Relaxed structures from a DFT study of these cases:
- tricarbonyl(trimethylenemethane)ruthenium adsorbed on a full inhibitor layer of butylphosphonic acid (bound by BuPO3H2 + OH* → PC4H10O3* + H2O; 4.5 per nm²) on hydroxylated monoclinic ZrO2(-111), with 4.5 bridging OH per nm²
- the reaction [C4H11O3P]* + Ru(tmm)(CO)3 → [C4H11O3P]Ru(tmm)(CO)2* + CO (Ru(tmm)(CO)3 = tricarbonyl(trimethylenemethane)ruthenium) at a full inhibitor layer of butylphosphonic acid (bound by BuPO3H2 + OH* → PC4H10O3* + H2O; 4.5 per nm²) on hydroxylated monoclinic ZrO2(-111), with 4.5 bridging OH per nm²
- the reaction O-H* + Ru(tmm)(CO)3 → O-Ru(CO)3(tmm·H)* (Ru(tmm)(CO)3 = tricarbonyl(trimethylenemethane)ruthenium) at a full inhibitor layer of butylphosphonic acid (bound by BuPO3H2 + OH* → PC4H10O3* + H2O; 4.5 per nm²) on hydroxylated monoclinic ZrO2(-111), with 4.5 bridging OH per nm²
- the reaction Ru(tmm)(CO)3 → Ru(tmm)(CO)2* + CO (Ru(tmm)(CO)3 = tricarbonyl(trimethylenemethane)ruthenium) at a full inhibitor layer of butylphosphonic acid (bound by BuPO3H2 + OH* → PC4H10O3* + H2O; 4.5 per nm²) on hydroxylated monoclinic ZrO2(-111), with 4.5 bridging OH per nm²
- tricarbonyl(trimethylenemethane)ruthenium adsorbed on a full inhibitor layer of butylphosphonic acid (bound by BuPO3H2 + OH* → PC4H10O3* + H2O; 4.5 per nm²), less one molecule per cell, on hydroxylated monoclinic ZrO2(-111), with 4.5 bridging OH per nm²
- the reaction [C4H11O3P]* + Ru(tmm)(CO)3 → [C4H11O3P]Ru(tmm)(CO)2* + CO (Ru(tmm)(CO)3 = tricarbonyl(trimethylenemethane)ruthenium) at a full inhibitor layer of butylphosphonic acid (bound by BuPO3H2 + OH* → PC4H10O3* + H2O; 4.5 per nm²), less one molecule per cell, on hydroxylated monoclinic ZrO2(-111), with 4.5 bridging OH per nm²
- the reaction O-H* + Ru(tmm)(CO)3 → O-Ru(CO)3(tmm·H)* (Ru(tmm)(CO)3 = tricarbonyl(trimethylenemethane)ruthenium) at a full inhibitor layer of butylphosphonic acid (bound by BuPO3H2 + OH* → PC4H10O3* + H2O; 4.5 per nm²), less one molecule per cell, on hydroxylated monoclinic ZrO2(-111), with 4.5 bridging OH per nm²
- the reaction Ru(tmm)(CO)3 → Ru(tmm)(CO)2* + CO (Ru(tmm)(CO)3 = tricarbonyl(trimethylenemethane)ruthenium) at a full inhibitor layer of butylphosphonic acid (bound by BuPO3H2 + OH* → PC4H10O3* + H2O; 4.5 per nm²), less one molecule per cell, on hydroxylated monoclinic ZrO2(-111), with 4.5 bridging OH per nm²

They can include metastable forms and reference structures, such as a clean host or a free molecule. Learned potentials proposed many of the starting structures, and made any amorphous part.

A slab (C27H63O91P5RuZr36), relaxed in r2SCAN+rVV10 with the first 45 atoms held:
223
Lattice="11.9703 0 0 -4.9808 11.1149 0 0 0 32.5" pbc="T T F"
H 0.136 2.003 6.001
H 6.455 5.707 6.001
H 0.808 9.414 6
H 7.439 2.711 6.131
H 1.79 6.416 6.131
H -3.862 10.115 6.135
O -0.314 2.757 6.399
O 6.005 6.461 6.4
O 0.357 10.167 6.4
O 7.946 3.331 6.665
O 2.297 7.037 6.664
O -3.355 10.739 6.665
O 10.665 0.424 7.316
O 5.014 4.129 7.315
O -0.636 7.834 7.316
O 4.149 0.677 7.63
O 8.146 0.699 7.563
Zr 9.684 2.355 7.648
O -1.501 4.382 7.631
O 2.496 4.404 7.561
Zr 4.033 6.059 7.648
O -3.155 8.109 7.562
O 4.819 8.087 7.63
Zr -1.617 9.764 7.648
Zr 3.741 2.632 8.046
Zr -1.91 6.337 8.046
Zr 4.411 10.042 8.046
Zr 6.226 0.108 8.101
Zr 0.575 3.813 8.1
Zr 6.894 7.518 8.101
O 1.751 2.014 8.175
O 8.07 5.719 8.178
O 2.42 9.424 8.178
Zr 0.501 0.4 8.405
Zr 6.821 4.106 8.405
Zr 1.17 7.811 8.405
O 5.89 2.14 8.743
O 0.24 5.845 8.743
O 6.559 9.55 8.743
O -0.659 2.231 9.026
O 5.661 5.936 9.027
O 0.01 9.641 9.027
O 8.57 3.07 9.241
O 2.919 6.775 9.241
O -2.731 10.48 9.241
O 3.813 3.037 9.986
O -1.845 6.726 9.988
O 4.468 10.436 9.978
O 6.684 0.195 10.322
O 1.025 3.908 10.314
O 7.352 7.601 10.318
O 0.234 0.308 10.536
O 6.569 4.028 10.548
O 0.914 7.726 10.54
Zr 5.545 2.047 10.877
Zr -0.104 5.753 10.883
Zr 6.214 9.449 10.864
O 4.25 0.467 11.011
O -1.409 4.17 11.031
O 4.909 7.867 11.018
Zr -0.278 2.341 11.138
Zr 0.405 9.745 11.146
Zr 6.06 6.055 11.164
Zr -2.672 10.958 11.232
Zr 8.621 3.554 11.251
Zr 2.971 7.251 11.26
O 9.748 1.734 11.432
O 4.11 5.444 11.445
O -1.54 9.151 11.423
Zr 8.44 0.149 11.582
Zr 2.797 3.871 11.579
Zr -2.835 7.56 11.593
O 1.798 1.882 11.792
O 8.127 5.583 11.872
O 2.451 9.27 11.876
O 7.31 2.004 12.1
O 1.662 5.694 12.09
O -3.971 9.388 12.068
O 5.131 10.244 12.436
O 4.522 2.888 12.484
O -1.106 6.616 12.485
O -0.178 2.836 13.18
O 6.152 6.565 13.19
O 0.458 10.224 13.183
O 2.685 -0.001 13.408
O 8.958 3.689 13.439
O 3.303 7.355 13.472
O 8.072 0.062 13.698
O 2.462 3.754 13.695
O -3.178 7.502 13.712
O 0.159 0.182 13.82
Zr 1.469 1.738 13.879
Zr 7.87 5.496 13.997
Zr 2.195 9.173 14.006
O 6.539 3.919 14.16
O 0.903 7.591 14.198
Zr -3.62 9.53 14.232
Zr 7.694 2.089 14.282
Zr 2.048 5.749 14.31
Zr 5.204 10.754 14.433
Zr 4.604 3.399 14.481
Zr -1.098 7.061 14.536
O 5.774 1.447 14.663
Zr -1.328 3.633 14.719
O 0.123 5.098 14.668
Zr 5.026 7.378 14.726
O 6.477 8.92 14.693
Zr -0.597 10.964 14.729
O 9.73 1.647 14.771
O 4.121 5.36 14.904
O -1.594 9.102 14.951
O 3.219 1.793 15.099
O -2.357 5.48 15.083
O 3.954 9.18 15.086
O 0.542 2.009 15.813
O 6.843 6.215 15.768
O 1.08 9.96 15.777
O -3.48 10.773 16.039
H 3.201 1.593 16.062
O 8.056 3.022 16.254
H 0.7 9.216 16.269
O 1.988 6.179 16.394
O 11.025 0.028 16.487
P 0.453 0.65 16.582
O -0.389 7.126 16.618
O 5.009 3.025 16.728
O -1.54 3.526 16.892
O 5.039 7.344 16.914
H 6.538 0.254 17.006
O 4.117 0.648 17.052
H 9.97 0.871 17.246
P 6.245 6.463 17.169
P 0.79 6.449 17.301
P 9.103 2.892 17.361
H 5.511 4.357 17.371
P 5.083 1.717 17.547
O 6.51 1.045 17.593
H -0.348 4.572 17.56
O 9.354 1.421 17.823
H 7.625 8.241 17.829
O 5.884 5.137 17.901
O 0.34 5.116 18.018
H 8.432 6.686 17.972
C 7.498 7.216 18.198
H 1.963 8.282 18.182
C 0.859 0.996 18.293
H 1.939 0.829 18.363
H 0.681 2.062 18.457
H 7.746 4.38 18.566
C 1.353 7.494 18.642
H 3.556 3.877 18.696
H -0.514 8.55 18.771
C 8.513 3.669 18.864
H 7.176 10.207 19.075
H -1.905 5.137 19.177
C 0.113 0.156 19.325
H 11.018 0.401 19.291
C 4.824 2.214 19.251
H 2.036 6.899 19.256
H 8.007 2.87 19.413
H 2.702 2.559 19.471
H 5.751 2.727 19.533
C 3.628 3.138 19.498
C 0.205 8.091 19.457
H -0.832 2.912 19.577
C 9.555 4.355 19.748
C 7.217 7.184 19.701
H 4.781 1.302 19.853
H 6.306 7.751 19.925
H 7.016 6.151 20.005
H -0.328 7.283 19.972
H 1.159 9.954 19.954
H -2.659 7.265 20.159
H -3.473 8.801 20.331
C -1.373 3.435 20.37
C 8.387 7.727 20.517
C 0.662 9.13 20.479
H 0.164 4.926 20.633
H 9.02 4.867 20.556
C 0.64 0.391 20.735
H 1.662 0 20.816
C 3.721 3.865 20.838
H 4.612 4.504 20.834
H 0.713 1.469 20.915
H 2.86 4.534 20.931
O 7.502 1.015 20.977
H 10.093 2.657 20.957
H -0.228 9.558 20.955
H 2.547 8.254 21.133
C -0.393 4.21 21.241
C 1.587 8.567 21.55
H 6.591 9.808 21.591
H 0.326 3.553 21.734
H 10.72 0.222 21.757
C 6.729 10.873 21.783
H 2.891 2.262 22.042
H 4.655 2.293 22.015
C 3.762 2.924 22.036
H -0.919 4.763 22.024
C 8.232 7.463 22.009
H 1.136 7.696 22.036
C 7.783 0.952 22.085
H 8.224 6.388 22.212
H 1.793 9.309 22.324
H 7.297 7.873 22.396
H -2.918 7.903 22.58
H -4.843 10.984 22.794
H 3.766 3.477 22.977
H 5.352 0.369 23.852
H 6.039 2.737 23.944
O 4.521 9.193 23.85
C 4.03 10.226 23.871
Ru 8.169 0.827 23.953
C 9.783 1.854 23.961
O 10.735 2.488 24.004
C 6.127 0.144 24.574
C 6.8 2.459 24.662
H 1.129 10.261 24.996
H 7.316 3.276 25.152
C 6.677 1.212 25.35
C 7.798 0.856 26.163
H 2.839 10.99 26.621
H 8.331 1.639 26.688

A slab (C27H63O91P5RuZr36), relaxed in r2SCAN+rVV10 with the first 45 atoms held:
223
Lattice="11.9703 0 0 -4.9808 11.1149 0 0 0 32.5" pbc="T T F"
H 0.136 2.003 6.001
H 6.455 5.707 6.001
H 0.808 9.414 6
H 7.439 2.711 6.131
H 1.79 6.416 6.131
H -3.862 10.115 6.135
O -0.314 2.757 6.399
O 6.005 6.461 6.4
O 0.357 10.167 6.4
O 7.946 3.331 6.665
O 2.297 7.037 6.664
O -3.355 10.739 6.665
O 10.665 0.424 7.316
O 5.014 4.129 7.315
O -0.636 7.834 7.316
O 4.149 0.677 7.63
O 8.146 0.699 7.563
Zr 9.684 2.355 7.648
O -1.501 4.382 7.631
O 2.496 4.404 7.561
Zr 4.033 6.059 7.648
O -3.155 8.109 7.562
O 4.819 8.087 7.63
Zr -1.617 9.764 7.648
Zr 3.741 2.632 8.046
Zr -1.91 6.337 8.046
Zr 4.411 10.042 8.046
Zr 6.226 0.108 8.101
Zr 0.575 3.813 8.1
Zr 6.894 7.518 8.101
O 1.751 2.014 8.175
O 8.07 5.719 8.178
O 2.42 9.424 8.178
Zr 0.501 0.4 8.405
Zr 6.821 4.106 8.405
Zr 1.17 7.811 8.405
O 5.89 2.14 8.743
O 0.24 5.845 8.743
O 6.559 9.55 8.743
O -0.659 2.231 9.026
O 5.661 5.936 9.027
O 0.01 9.641 9.027
O 8.57 3.07 9.241
O 2.919 6.775 9.241
O -2.731 10.48 9.241
O 3.814 3.034 9.985
O -1.848 6.724 9.99
O 4.467 10.432 9.98
O 6.684 0.195 10.324
O 1.024 3.907 10.313
O 7.352 7.601 10.32
O 0.232 0.304 10.536
O 6.571 4.029 10.548
O 0.914 7.726 10.539
Zr 5.545 2.046 10.876
Zr -0.108 5.755 10.885
Zr 6.215 9.448 10.867
O 4.25 0.466 11.019
O -1.409 4.171 11.037
O 4.91 7.866 11.022
Zr -0.277 2.337 11.132
Zr 0.405 9.744 11.145
Zr 6.061 6.056 11.165
Zr -2.673 10.951 11.234
Zr 8.62 3.554 11.252
Zr 2.971 7.25 11.258
O 9.745 1.733 11.425
O 4.11 5.443 11.442
O -1.541 9.15 11.415
Zr 8.441 0.148 11.585
Zr 2.796 3.872 11.576
Zr -2.834 7.561 11.602
O 1.803 1.874 11.787
O 8.128 5.585 11.878
O 2.45 9.268 11.875
O 7.308 2.004 12.104
O 1.662 5.696 12.084
O -3.973 9.384 12.079
O 5.131 10.244 12.441
O 4.527 2.895 12.481
O -1.1 6.63 12.49
O -0.181 2.815 13.166
O 6.154 6.563 13.193
O 0.451 10.205 13.187
O 8.95 3.686 13.435
O -2.3 11.1 13.416
O 3.298 7.353 13.469
O 8.066 0.056 13.698
O 2.453 3.747 13.685
O -3.173 7.505 13.722
O 0.158 0.171 13.835
Zr 1.47 1.73 13.872
Zr 7.871 5.498 14.004
Zr 2.197 9.17 14.006
O 6.54 3.926 14.188
O 0.912 7.588 14.245
Zr 7.688 2.088 14.282
Zr 2.045 5.74 14.307
Zr -3.624 9.526 14.255
Zr 5.199 10.75 14.442
Zr 4.599 3.396 14.476
O 0.107 5.093 14.615
Zr -1.095 7.05 14.553
O 5.77 1.444 14.655
Zr -1.326 3.625 14.695
Zr 5.02 7.372 14.724
O 6.469 8.922 14.714
Zr -0.599 10.958 14.731
O 9.715 1.641 14.763
O 4.122 5.352 14.875
O -1.592 9.099 14.983
O 3.215 1.795 15.089
O -2.356 5.469 15.084
O 3.952 9.173 15.093
O 0.535 2.016 15.79
O 6.895 6.286 15.782
O 1.099 9.978 15.778
H 3.207 1.58 16.052
O -3.499 10.781 16.074
O 8.052 3.031 16.272
H 0.754 9.226 16.283
O 1.947 6.033 16.398
O 11.004 0.052 16.509
P 0.435 0.675 16.587
O -0.392 7.043 16.646
O 5.01 3.025 16.732
O -1.508 3.47 16.842
O 4.954 7.213 16.891
H 6.527 0.239 16.992
O 4.106 0.655 17.024
P 6.238 6.45 17.167
H 9.942 0.87 17.312
H 5.628 4.311 17.346
P 0.769 6.33 17.326
P 9.119 2.903 17.352
P 5.076 1.712 17.537
O 6.498 1.031 17.581
H -0.39 4.468 17.565
O 9.334 1.447 17.874
O 6.036 5.078 17.869
H 7.405 8.352 17.876
H -0.668 9.213 17.9
O 0.278 5.017 18.052
H 1.668 8.293 18.225
C 0.821 1.102 18.279
H 1.899 1.297 18.276
H 8.273 6.878 18.286
C 7.284 7.348 18.295
H 0.315 2.048 18.491
H 8.743 4.866 18.549
C 1.441 7.315 18.66
C 8.717 3.811 18.836
H 2.414 6.871 18.892
H 4.061 4.167 18.972
C -0.827 9.353 18.968
O 3.134 10.145 19.031
H -4.105 10.184 18.961
H 2.79 2.982 19.136
H 7.69 3.599 19.14
H -1.788 9.862 19.068
H -1.424 7.306 19.155
C 0.493 0.03 19.314
C 4.801 2.162 19.254
H -0.053 10.032 19.339
H 6.393 11.041 19.395
C 3.776 3.264 19.518
H 5.779 2.475 19.634
H -1.243 3.48 19.585
C 6.705 7.388 19.717
C -0.811 8.024 19.709
H 5.866 8.093 19.742
H 4.546 1.239 19.789
C 0.585 7.444 19.92
C 9.706 3.537 19.973
H 6.296 6.404 19.971
C 2.86 10.493 20.081
H 9.488 2.555 20.405
H 0.497 6.461 20.39
H -3.797 8.741 20.53
H 2.189 0.367 20.596
H -1.956 5.553 20.596
H 1.132 8.079 20.627
C 1.096 0.343 20.683
H 0.894 2.508 20.675
H 8.583 7.055 20.667
H -1.277 8.137 20.692
H 1.778 4.622 20.804
H 3.177 5.687 20.839
C 7.754 7.757 20.756
C 3.672 3.586 21.005
C 9.649 4.621 21.041
C 0.593 1.649 21.276
H -0.497 1.655 21.324
C 2.756 4.773 21.267
H 8.606 4.797 21.324
H 4.672 3.797 21.398
H -4.113 10.639 21.374
H 3.31 2.703 21.544
H 5.354 10.37 21.737
H 3.911 8.348 21.814
C 7.302 1.635 21.916
O 7.154 2.771 21.962
H -0.446 4.169 22.035
C 0.678 10.492 22.039
Ru 2.551 10.858 21.95
C 7.22 7.723 22.18
O -0.442 10.286 22.164
H 0.976 1.805 22.287
C -1.501 4.303 22.282
H 2.603 4.943 22.335
H 6.402 8.432 22.323
H 6.838 6.728 22.428
C 4.722 10.806 22.501
C 3.315 8.842 22.572
H 10.121 3.381 22.756
H 10.066 0.608 22.948
H 8.001 7.97 22.902
H -1.573 5.105 23.019
H 2.573 8.228 23.067
C 3.873 9.955 23.276
C 2.962 10.645 24.138
H 8.27 0.445 24.615
H 2.214 10.071 24.671

A slab (C20H57O88P5Zr36), relaxed in r2SCAN+rVV10 with the first 45 atoms held:
206
Lattice="11.9703 0 0 -4.9808 11.1149 0 0 0 30" pbc="T T F"
H 0.136 2.003 6.001
H 6.455 5.707 6.001
H 0.808 9.414 6
H 7.439 2.711 6.131
H 1.79 6.416 6.131
H -3.862 10.115 6.135
O -0.314 2.757 6.399
O 6.005 6.461 6.4
O 0.357 10.167 6.4
O 7.946 3.331 6.665
O 2.297 7.037 6.664
O -3.355 10.739 6.665
O 10.665 0.424 7.316
O 5.014 4.129 7.315
O -0.636 7.834 7.316
O 4.149 0.677 7.63
O 8.146 0.699 7.563
Zr 9.684 2.355 7.648
O -1.501 4.382 7.631
O 2.496 4.404 7.561
Zr 4.033 6.059 7.648
O -3.155 8.109 7.562
O 4.819 8.087 7.63
Zr -1.617 9.764 7.648
Zr 3.741 2.632 8.046
Zr -1.91 6.337 8.046
Zr 4.411 10.042 8.046
Zr 6.226 0.108 8.101
Zr 0.575 3.813 8.1
Zr 6.894 7.518 8.101
O 1.751 2.014 8.175
O 8.07 5.719 8.178
O 2.42 9.424 8.178
Zr 0.501 0.4 8.405
Zr 6.821 4.106 8.405
Zr 1.17 7.811 8.405
O 5.89 2.14 8.743
O 0.24 5.845 8.743
O 6.559 9.55 8.743
O -0.659 2.231 9.026
O 5.661 5.936 9.027
O 0.01 9.641 9.027
O 8.57 3.07 9.241
O 2.919 6.775 9.241
O -2.731 10.48 9.241
O 3.814 3.035 9.986
O -1.847 6.726 9.991
O 4.468 10.433 9.979
O 6.683 0.195 10.323
O 1.024 3.908 10.313
O 7.352 7.601 10.32
O 0.233 0.304 10.536
O 6.57 4.03 10.548
O 0.913 7.725 10.539
Zr 5.544 2.047 10.876
Zr -0.107 5.754 10.886
Zr 6.215 9.447 10.866
O 4.25 0.467 11.017
O -1.41 4.171 11.031
O 4.91 7.866 11.022
Zr -0.277 2.338 11.131
Zr 0.406 9.744 11.145
Zr 6.062 6.055 11.165
Zr -2.672 10.952 11.232
Zr 8.621 3.555 11.252
Zr 2.971 7.249 11.258
O 9.746 1.733 11.427
O 4.11 5.444 11.443
O -1.541 9.149 11.418
Zr 8.44 0.149 11.582
Zr 2.796 3.874 11.577
Zr -2.834 7.56 11.602
O 1.804 1.876 11.785
O 8.129 5.584 11.878
O 2.45 9.268 11.874
O 7.308 2.005 12.101
O 1.662 5.696 12.088
O -3.972 9.385 12.078
O 5.129 10.242 12.439
O 4.527 2.895 12.483
O -1.103 6.623 12.493
O -0.176 2.829 13.161
O 6.155 6.563 13.195
O 0.45 10.207 13.186
O 8.953 3.687 13.437
O -2.298 11.106 13.413
O 3.299 7.353 13.471
O 8.064 0.055 13.696
O 2.455 3.749 13.687
O -3.174 7.505 13.722
O 0.157 0.176 13.823
Zr 1.474 1.734 13.868
Zr 7.876 5.498 14.005
Zr 2.195 9.17 14.004
O 6.541 3.927 14.187
O 0.906 7.588 14.226
Zr 7.688 2.087 14.279
Zr 2.045 5.743 14.313
Zr -3.625 9.532 14.251
Zr 5.199 10.752 14.435
Zr 4.601 3.395 14.48
O 0.116 5.097 14.646
Zr -1.096 7.055 14.554
O 5.768 1.442 14.652
Zr -1.319 3.62 14.699
Zr 5.02 7.373 14.721
O 6.472 8.925 14.716
Zr -0.601 10.96 14.729
O 9.716 1.641 14.755
O 4.122 5.352 14.881
O -1.602 9.104 14.98
O 3.211 1.802 15.098
O -2.349 5.469 15.087
O 3.953 9.176 15.089
O 0.504 2.043 15.762
O 6.908 6.282 15.789
O 1.084 9.958 15.777
H 3.213 1.574 16.059
O -3.499 10.822 16.061
O 8.039 3.007 16.265
H 0.72 9.198 16.257
O 1.964 6.103 16.402
O 11.005 0.06 16.502
P 0.425 0.706 16.572
O 5.028 3.011 16.744
O -0.377 7.099 16.651
O -1.528 3.463 16.847
O 4.962 7.223 16.88
H 6.516 0.204 16.974
O 4.108 0.647 17.025
P 6.241 6.457 17.167
H 9.946 0.859 17.308
P 9.103 2.88 17.349
P 0.775 6.365 17.326
H 5.631 4.316 17.356
P 5.093 1.692 17.54
H -0.396 4.491 17.52
O 6.506 0.992 17.568
H 7.526 8.31 17.826
O 9.326 1.425 17.869
O 6.027 5.09 17.876
O 0.284 5.027 18.004
H 1.862 1.461 18.223
H -0.467 9.369 18.162
C 0.807 1.17 18.252
C 7.256 7.367 18.313
H 1.654 8.296 18.352
H 0.227 2.071 18.47
H 8.65 4.837 18.517
H 8.184 6.813 18.482
C 1.417 7.292 18.721
C 8.661 3.787 18.82
H -3.933 10.267 18.928
H 4.131 4.149 19.015
H 2.381 6.83 18.953
H 7.638 3.539 19.106
H -1.443 7.309 19.089
H 2.838 2.987 19.161
C -0.817 9.359 19.194
H -1.807 9.819 19.179
C 0.599 0.079 19.296
C 4.831 2.125 19.265
H 6.516 10.999 19.414
C 3.83 3.244 19.546
H 5.776 8.419 19.465
H -1.302 3.64 19.617
C 6.502 7.616 19.627
H 5.816 2.403 19.655
H 4.553 1.199 19.78
C -0.857 7.949 19.759
H -0.154 10 19.782
H 5.923 6.727 19.899
C 9.636 3.571 19.977
C 0.527 7.338 19.966
H 9.51 2.558 20.37
H 0.417 6.322 20.354
H 2.291 0.623 20.502
H -3.853 8.755 20.478
C 1.218 0.446 20.644
H 0.695 2.558 20.681
H -2.365 5.597 20.654
H -1.376 7.948 20.724
H 1.057 7.912 20.735
H 1.84 4.596 20.849
C 7.428 7.964 20.785
H 3.245 5.654 20.891
C 3.724 3.547 21.036
H 8.052 7.096 21.013
C 9.435 4.603 21.08
C 0.574 1.662 21.293
C 2.819 4.739 21.311
H -3.844 10.708 21.323
H -0.497 1.503 21.433
H 4.726 3.741 21.436
H 8.389 4.583 21.409
H 3.35 2.662 21.563
H 6.053 9.278 21.826
H -0.563 4.426 21.96
C 6.659 8.39 22.026
H 1.011 1.873 22.271
C -1.61 4.398 22.27
H 2.667 4.9 22.38
H 5.981 7.599 22.356
H 10.186 3.43 22.746
H 7.329 8.622 22.856
H -1.755 5.173 23.025

A slab (C20H57O88P5Zr36), relaxed in r2SCAN+rVV10 with the first 45 atoms held:
206
Lattice="11.9703 0 0 -4.9808 11.1149 0 0 0 30" pbc="T T F"
H 0.136 2.003 6.001
H 6.455 5.707 6.001
H 0.808 9.414 6
H 7.439 2.711 6.131
H 1.79 6.416 6.131
H -3.862 10.115 6.135
O -0.314 2.757 6.399
O 6.005 6.461 6.4
O 0.357 10.167 6.4
O 7.946 3.331 6.665
O 2.297 7.037 6.664
O -3.355 10.739 6.665
O 10.665 0.424 7.316
O 5.014 4.129 7.315
O -0.636 7.834 7.316
O 4.149 0.677 7.63
O 8.146 0.699 7.563
Zr 9.684 2.355 7.648
O -1.501 4.382 7.631
O 2.496 4.404 7.561
Zr 4.033 6.059 7.648
O -3.155 8.109 7.562
O 4.819 8.087 7.63
Zr -1.617 9.764 7.648
Zr 3.741 2.632 8.046
Zr -1.91 6.337 8.046
Zr 4.411 10.042 8.046
Zr 6.226 0.108 8.101
Zr 0.575 3.813 8.1
Zr 6.894 7.518 8.101
O 1.751 2.014 8.175
O 8.07 5.719 8.178
O 2.42 9.424 8.178
Zr 0.501 0.4 8.405
Zr 6.821 4.106 8.405
Zr 1.17 7.811 8.405
O 5.89 2.14 8.743
O 0.24 5.845 8.743
O 6.559 9.55 8.743
O -0.659 2.231 9.026
O 5.661 5.936 9.027
O 0.01 9.641 9.027
O 8.57 3.07 9.241
O 2.919 6.775 9.241
O -2.731 10.48 9.241
O 3.814 3.042 9.989
O -1.845 6.728 9.988
O 4.469 10.439 9.978
O 6.686 0.2 10.317
O 1.027 3.905 10.317
O 7.352 7.601 10.319
O 0.236 0.31 10.537
O 6.57 4.028 10.549
O 0.912 7.722 10.539
Zr 5.541 2.049 10.879
Zr -0.106 5.75 10.884
Zr 6.214 9.45 10.867
O 4.245 0.471 10.993
O -1.41 4.168 11.032
O 4.908 7.869 11.018
Zr -0.273 2.339 11.143
Zr 0.407 9.744 11.123
Zr 6.06 6.055 11.162
Zr -2.673 10.96 11.234
Zr 8.622 3.553 11.254
Zr 2.971 7.253 11.261
O 9.746 1.736 11.439
O 4.11 5.445 11.449
O -1.534 9.152 11.428
Zr 8.438 0.149 11.58
Zr 2.802 3.866 11.587
Zr -2.835 7.563 11.595
O 1.807 1.881 11.801
O 8.128 5.582 11.874
O 2.445 9.275 11.868
O 7.303 2.007 12.112
O 1.664 5.686 12.089
O -3.973 9.39 12.071
O 5.128 10.249 12.436
O 4.534 2.887 12.498
O -1.116 6.607 12.485
O 0.474 10.287 13.142
O -0.164 2.842 13.175
O 6.156 6.567 13.186
O -2.298 11.107 13.4
O 8.953 3.691 13.455
O 3.296 7.371 13.463
O 8.067 0.065 13.695
O 2.465 3.745 13.716
O -3.176 7.511 13.712
O 0.16 0.192 13.823
Zr 1.498 1.733 13.898
Zr 7.873 5.51 13.999
Zr 2.188 9.18 14.01
O 0.889 7.59 14.146
O 6.556 3.93 14.245
Zr -3.623 9.544 14.244
Zr 7.689 2.081 14.284
Zr 2.047 5.758 14.297
Zr 5.201 10.764 14.435
Zr 4.592 3.408 14.511
Zr -1.103 7.067 14.536
Zr -1.307 3.628 14.707
O 0.122 5.112 14.682
Zr 5.021 7.391 14.714
O 6.468 8.94 14.691
Zr -0.562 10.961 14.681
O 5.785 1.472 14.751
O 9.711 1.662 14.781
O 4.123 5.386 14.865
O -1.609 9.116 14.949
O 3.254 1.744 15.118
O -2.352 5.478 15.087
O 3.948 9.19 15.077
O 0.991 9.888 15.714
O 0.496 2.043 15.78
O 6.906 6.313 15.774
H 3.278 1.556 16.126
O -3.496 10.823 16.069
H 0.601 9.122 16.166
O 7.951 2.767 16.434
O 1.992 6.202 16.367
O 11.007 0.044 16.491
P 0.425 0.698 16.589
O -0.348 7.204 16.62
O 4.836 3.272 16.749
O 10.345 3.517 16.868
O 5.018 7.341 16.886
P 6.274 6.536 17.163
H 6.868 1.871 17.293
H 5.495 4.472 17.343
P 0.815 6.491 17.298
H 10.008 0.812 17.354
O 3.835 1.028 17.371
P 9.11 2.819 17.448
H -0.374 4.644 17.537
P 4.801 2.115 17.779
O 5.992 5.189 17.88
H 7.606 8.352 17.892
O 9.445 1.387 17.971
O 6.238 1.516 17.973
O 0.319 5.164 18.001
H 8.346 6.79 18.235
H 1.702 8.453 18.227
H -0.362 9.635 18.21
C 0.755 1.193 18.272
H 1.832 1.382 18.29
C 7.403 7.349 18.28
H 0.253 2.16 18.388
H 3.286 4.457 18.52
C 1.496 7.461 18.642
H 7.995 4.509 18.687
H 2.478 7.021 18.843
C 8.579 3.627 18.949
H -1.332 7.521 19.118
C -0.729 9.579 19.234
H -1.739 9.996 19.217
H 2.296 3.274 19.344
H -4.118 10.405 19.292
H 11.258 0.071 19.396
C 0.366 0.259 19.411
C 4.419 2.833 19.381
H 7.882 2.921 19.413
C 3.244 3.814 19.404
H -1.737 4.872 19.56
H 5.334 3.352 19.69
C 6.849 7.379 19.711
H 6.056 8.132 19.777
C -0.723 8.156 19.772
H -0.104 10.239 19.843
H 10.468 3.176 19.922
C 9.717 3.973 19.911
H 6.38 6.416 19.935
C 0.666 7.543 19.924
H 4.278 2 20.076
H 0.562 6.536 20.34
H 2.419 5.392 20.594
H 8.73 6.922 20.625
H -3.604 8.627 20.6
C 0.768 0.891 20.742
C 3.254 4.69 20.656
H 4.167 5.297 20.654
H 1.237 8.127 20.655
H 1.857 1.021 20.755
H 0.345 1.902 20.785
C 7.917 7.642 20.761
H -1.204 8.135 20.755
C 9.203 4.191 21.33
H 8.326 4.848 21.298
H 8.849 3.235 21.73
H -1.408 5.779 21.896
C 0.33 0.105 21.967
H 2.243 3.311 21.99
C 3.156 3.912 21.962
H -4.181 10.237 21.996
H 6.236 11.071 21.974
H 4.002 3.234 22.096
C -1.71 4.789 22.246
C 7.366 7.53 22.175
H -0.814 4.163 22.269
H 6.545 8.232 22.337
H 6.976 6.525 22.36
H 3.14 4.587 22.82
H 0.599 0.625 22.889
H 8.133 7.733 22.924
H -2.073 4.891 23.27
